Relaxed crystal structures

Na2CaV4O12 (P4/nbm), relaxed in r2SCAN+U:
{"group": "P4/nbm", "origin": 2, "cell": {"a": 10.349, "c": 4.947}, "sites": [["Na", "4e", 0, 0, 0], ["Ca", "2a", 0.25, 0.25, 0], ["V", "8l", 0.5268, 0.25, 0.5], ["O", "8m", 0.1291, 0.8709, 0.3504], ["O", "16n", 0.0605, 0.1831, 0.2594]]}
